Relaxed structures: La2Sc2In2O

In La2Sc2In2O, one In atom in 10 was replaced by Ge or Pb. All runs used one cell of 35 atoms, in which the atoms and the lattice relaxed.

La2Sc2In2O (I4/mmm), relaxed in r2SCAN+SOC:
{"group": "I4/mmm", "cell": {"a": 4.547, "c": 16.835}, "sites": [["In", "4e", 0, 0, 0.3758], ["La", "4e", 0, 0, 0.1641], ["O", "2a", 0, 0, 0], ["Sc", "4c", 0, 0.5, 0]]}

Ge substituting for In in La2Sc2In2O (I4/mmm), 1 in 10, relaxed in r2SCAN:
{"group": "I4", "cell": {"a": 10.118, "c": 16.8}, "sites": [["Ge", "2a", 0, 0, 0.0159], ["In", "2a", 0, 0, 0.7749], ["In", "8c", 0.0978, 0.3014, 0.5254], ["In", "8c", 0.0999, 0.2997, 0.2756], ["La", "2a", 0, 0, 0.2343], ["La", "2a", 0, 0, 0.5654], ["La", "8c", 0.0978, 0.291, 0.0643], ["La", "8c", 0.1, 0.3003, 0.7348], ["O", "2a", 0, 0, 0.4002], ["O", "8c", 0.0999, 0.2986, 0.9009], ["Sc", "4b", 0, 0.5, 0.4007], ["Sc", "8c", 0.0986, 0.8018, 0.9003], ["Sc", "8c", 0.101, 0.8004, 0.4007]]}

Ge substituting for In in La2Sc2In2O (I4/mmm), 1 in 10, relaxed in PBEsol:
{"group": "I4", "cell": {"a": 10.001, "c": 16.467}, "sites": [["Ge", "2a", 0, 0, 0.0167], ["In", "2a", 0, 0, 0.7749], ["In", "8c", 0.0971, 0.3015, 0.5253], ["In", "8c", 0.0999, 0.3, 0.2757], ["La", "2a", 0, 0, 0.2307], ["La", "2a", 0, 0, 0.5668], ["La", "8c", 0.0976, 0.2896, 0.0662], ["La", "8c", 0.1, 0.3, 0.7333], ["O", "2a", 0, 0, 0.4], ["O", "8c", 0.1002, 0.299, 0.9007], ["Sc", "4b", 0, 0.5, 0.4007], ["Sc", "8c", 0.0983, 0.8021, 0.9007], ["Sc", "8c", 0.1013, 0.8006, 0.4004]]}

Ge substituting for In in La2Sc2In2O (I4/mmm), 1 in 10, relaxed in r2SCAN+SOC:
{"group": "I4", "cell": {"a": 10.115, "c": 16.792}, "sites": [["Ge", "2a", 0, 0, 0.016], ["In", "2a", 0, 0, 0.7749], ["In", "8c", 0.0978, 0.3013, 0.5254], ["In", "8c", 0.0999, 0.2997, 0.2756], ["La", "2a", 0, 0, 0.2343], ["La", "2a", 0, 0, 0.5655], ["La", "8c", 0.0978, 0.2911, 0.0644], ["La", "8c", 0.0999, 0.3004, 0.7348], ["O", "2a", 0, 0, 0.4002], ["O", "8c", 0.0999, 0.2987, 0.9009], ["Sc", "4b", 0, 0.5, 0.4006], ["Sc", "8c", 0.0986, 0.8018, 0.9003], ["Sc", "8c", 0.101, 0.8004, 0.4006]]}

Ge substituting for In in La2Sc2In2O (I4/mmm), 1 in 10, relaxed in HSE06:
{"group": "I4", "cell": {"a": 10.114, "c": 16.795}, "sites": [["Ge", "2a", 0, 0, 0.0162], ["In", "2a", 0, 0, 0.7749], ["In", "8c", 0.098, 0.3013, 0.5255], ["In", "8c", 0.0999, 0.2997, 0.2754], ["La", "2a", 0, 0, 0.235], ["La", "2a", 0, 0, 0.5649], ["La", "8c", 0.0978, 0.2915, 0.0638], ["La", "8c", 0.1001, 0.3004, 0.7355], ["O", "2a", 0, 0, 0.4003], ["O", "8c", 0.0998, 0.2985, 0.9009], ["Sc", "4b", 0, 0.5, 0.4007], ["Sc", "8c", 0.0987, 0.8017, 0.9002], ["Sc", "8c", 0.1009, 0.8004, 0.4006]]}

Pb substituting for In in La2Sc2In2O (I4/mmm), 1 in 10, relaxed in r2SCAN:
{"group": "I4", "cell": {"a": 10.169, "c": 16.85}, "sites": [["In", "2a", 0, 0, 0.776], ["In", "8c", 0.1, 0.3001, 0.2755], ["In", "8c", 0.1006, 0.2998, 0.5243], ["La", "2a", 0, 0, 0.2371], ["La", "2a", 0, 0, 0.5647], ["La", "8c", 0.1003, 0.3024, 0.0648], ["La", "8c", 0.1005, 0.3001, 0.7354], ["O", "2a", 0, 0, 0.3996], ["O", "8c", 0.0996, 0.2996, 0.9], ["Pb", "2a", 0, 0, 0.0268], ["Sc", "4b", 0, 0.5, 0.4], ["Sc", "8c", 0.1, 0.7998, 0.4001], ["Sc", "8c", 0.1005, 0.7994, 0.8988]]}

Pb substituting for In in La2Sc2In2O (I4/mmm), 1 in 10, relaxed in PBEsol:
{"group": "I4", "cell": {"a": 10.052, "c": 16.528}, "sites": [["In", "2a", 0, 0, 0.7757], ["In", "8c", 0.1, 0.3002, 0.2756], ["In", "8c", 0.1006, 0.2998, 0.5242], ["La", "2a", 0, 0, 0.2355], ["La", "2a", 0, 0, 0.5661], ["La", "8c", 0.1002, 0.3022, 0.0665], ["La", "8c", 0.1005, 0.3, 0.7337], ["O", "2a", 0, 0, 0.3997], ["O", "8c", 0.0998, 0.2999, 0.9], ["Pb", "2a", 0, 0, 0.0273], ["Sc", "4b", 0, 0.5, 0.3999], ["Sc", "8c", 0.1001, 0.7998, 0.4], ["Sc", "8c", 0.1003, 0.7997, 0.899]]}

Pb substituting for In in La2Sc2In2O (I4/mmm), 1 in 10, relaxed in r2SCAN+SOC:
{"group": "I4", "cell": {"a": 10.164, "c": 16.839}, "sites": [["In", "2a", 0, 0, 0.7759], ["In", "8c", 0.1, 0.3, 0.2754], ["In", "8c", 0.1005, 0.2999, 0.5244], ["La", "2a", 0, 0, 0.2368], ["La", "2a", 0, 0, 0.5649], ["La", "8c", 0.1003, 0.3021, 0.0649], ["La", "8c", 0.1005, 0.3001, 0.7353], ["O", "2a", 0, 0, 0.3995], ["O", "8c", 0.0996, 0.2995, 0.9001], ["Pb", "2a", 0, 0, 0.0265], ["Sc", "4b", 0, 0.5, 0.4], ["Sc", "8c", 0.1, 0.7998, 0.4001], ["Sc", "8c", 0.1005, 0.7993, 0.8988]]}

Pb substituting for In in La2Sc2In2O (I4/mmm), 1 in 10, relaxed in HSE06:
{"group": "I4", "cell": {"a": 10.164, "c": 16.841}, "sites": [["In", "2a", 0, 0, 0.7758], ["In", "8c", 0.1, 0.3, 0.2752], ["In", "8c", 0.1005, 0.2998, 0.5244], ["La", "2a", 0, 0, 0.2375], ["La", "2a", 0, 0, 0.5642], ["La", "8c", 0.1003, 0.3023, 0.0643], ["La", "8c", 0.1005, 0.3002, 0.736], ["O", "2a", 0, 0, 0.3996], ["O", "8c", 0.0995, 0.2995, 0.9001], ["Pb", "2a", 0, 0, 0.0269], ["Sc", "4b", 0, 0.5, 0.4], ["Sc", "8c", 0.0999, 0.7998, 0.4], ["Sc", "8c", 0.1005, 0.7994, 0.8989]]}
